Relaxed structures: In0.125Al0.5625Ga0.3125As/InP on In0.5Ga0.5As(001)

Each layer is strained to the substrate's lattice, and an alloy is one quasirandom cell.

Bulk In0.125Al0.5625Ga0.3125As, strained in its (001) plane (9 Al, 16 As, 5 Ga and 2 In atoms), relaxed in r2SCAN+rVV10:
32
Lattice="8.3 0 0 0 8.3 0 0 0 11.1128" pbc="T T T"
Al 0.013 4.168 0.672
Al 4.138 4.168 0.673
In 0.018 8.284 0.668
Al 4.135 8.282 0.672
As 6.226 4.247 2.003
As 2.076 4.149 2.084
As 6.131 8.206 2.081
As 2.173 0.001 2.164
Al 2.09 2.087 3.496
In 6.209 2.093 3.497
Al 2.091 6.213 3.491
Ga 6.209 6.212 3.498
As 0.092 2.073 4.933
As 0.001 6.227 4.86
As 4.147 6.211 4.889
As 4.052 2.081 4.964
Ga 0.016 4.163 6.267
Al 4.137 4.159 6.271
Ga 0.015 8.288 6.278
Ga 4.135 8.284 6.283
As 6.226 0 7.645
As 2.089 4.162 7.643
As 6.214 4.152 7.612
As 2.073 8.29 7.677
Al 2.088 2.094 9.012
Ga 6.212 2.093 9.001
Al 2.087 6.208 9.007
Al 6.209 6.208 9.004
As -0.001 2.171 10.341
As 0.008 6.126 10.308
As 4.151 2.076 10.421
As 4.137 6.224 10.391

A superlattice of the two layers (14 Al, 24 As, 6 Ga, 28 In and 24 P atoms), relaxed in r2SCAN:
96
Lattice="8.3 0 0 0 8.3 0 0 0 34.3765" pbc="T T T"
Al 0.021 4.172 0.691
Al 4.13 4.17 0.7
In 0.024 8.285 0.696
Al 4.127 8.28 0.697
As 6.227 4.251 2.009
As 2.075 4.153 2.107
As 6.128 8.204 2.094
As 2.174 0 2.191
Al 2.092 2.09 3.511
In 6.208 2.097 3.501
Al 2.092 6.212 3.509
Ga 6.21 6.211 3.505
As 0.091 2.075 4.94
As 0.001 6.226 4.868
As 4.15 6.211 4.899
As 4.055 2.084 4.974
Ga 0.014 4.163 6.272
Al 4.138 4.16 6.278
Ga 0.014 8.289 6.278
Ga 4.137 8.286 6.286
As 2.089 4.162 7.642
As 6.215 4.152 7.615
As 6.227 8.299 7.644
As 2.073 8.29 7.673
Al 2.089 2.093 9.002
Ga 6.214 2.09 8.997
Al 2.087 6.21 8.998
Al 6.212 6.209 8.998
As 0.003 2.169 10.33
As 0.009 6.13 10.298
As 4.151 2.075 10.407
As 4.138 6.225 10.376
Al 0.015 4.168 11.764
Al 4.137 4.167 11.761
In 0.024 8.285 11.773
Al 4.135 8.283 11.766
As 6.224 4.243 13.084
As 2.078 4.148 13.168
As 6.128 8.208 13.176
As 2.182 0.002 13.263
Al 2.095 2.095 14.586
In 6.207 2.099 14.592
Al 2.093 6.205 14.577
Ga 6.207 6.204 14.578
As 0.002 6.222 15.91
As 0.103 2.077 16.003
As 4.046 2.094 16.047
As 4.148 6.2 15.952
In 0.015 8.274 17.545
In 0.016 4.174 17.552
In 4.135 4.174 17.597
In 4.135 8.273 17.557
P 6.237 4.153 19.025
P 2.071 8.278 19.047
P 6.228 8.295 19.009
P 2.063 4.17 19.064
In 2.071 2.07 20.503
In 6.228 2.07 20.494
In 2.071 6.228 20.542
In 6.228 6.227 20.504
P 4.152 2.074 21.972
P 8.296 2.073 21.978
P 4.159 6.225 21.989
P 8.289 6.226 21.995
In 4.152 0.003 23.455
In 8.296 0.003 23.457
In 4.152 4.146 23.456
In 8.296 4.146 23.458
P 2.073 0 24.925
P 6.225 0.001 24.93
P 2.074 4.149 24.93
P 6.224 4.148 24.935
In 2.071 2.071 26.402
In 6.227 2.071 26.402
In 2.071 6.228 26.403
In 6.227 6.228 26.403
P 4.151 2.063 27.866
P 8.297 2.07 27.881
P 4.15 6.236 27.871
P 8.298 6.229 27.886
In 4.153 4.146 29.315
In 4.152 0.003 29.359
In 8.295 0.003 29.368
In 8.295 4.146 29.351
P 2.077 0.012 30.837
P 2.094 4.138 30.791
P 6.204 4.146 30.808
P 6.221 0.003 30.854
In 2.098 2.096 32.306
In 6.201 2.095 32.313
In 2.096 6.204 32.259
In 6.2 6.205 32.3
P 0.02 6.12 33.713
P 0.002 2.182 33.757
P 4.124 6.223 33.807
P 4.148 2.077 33.852
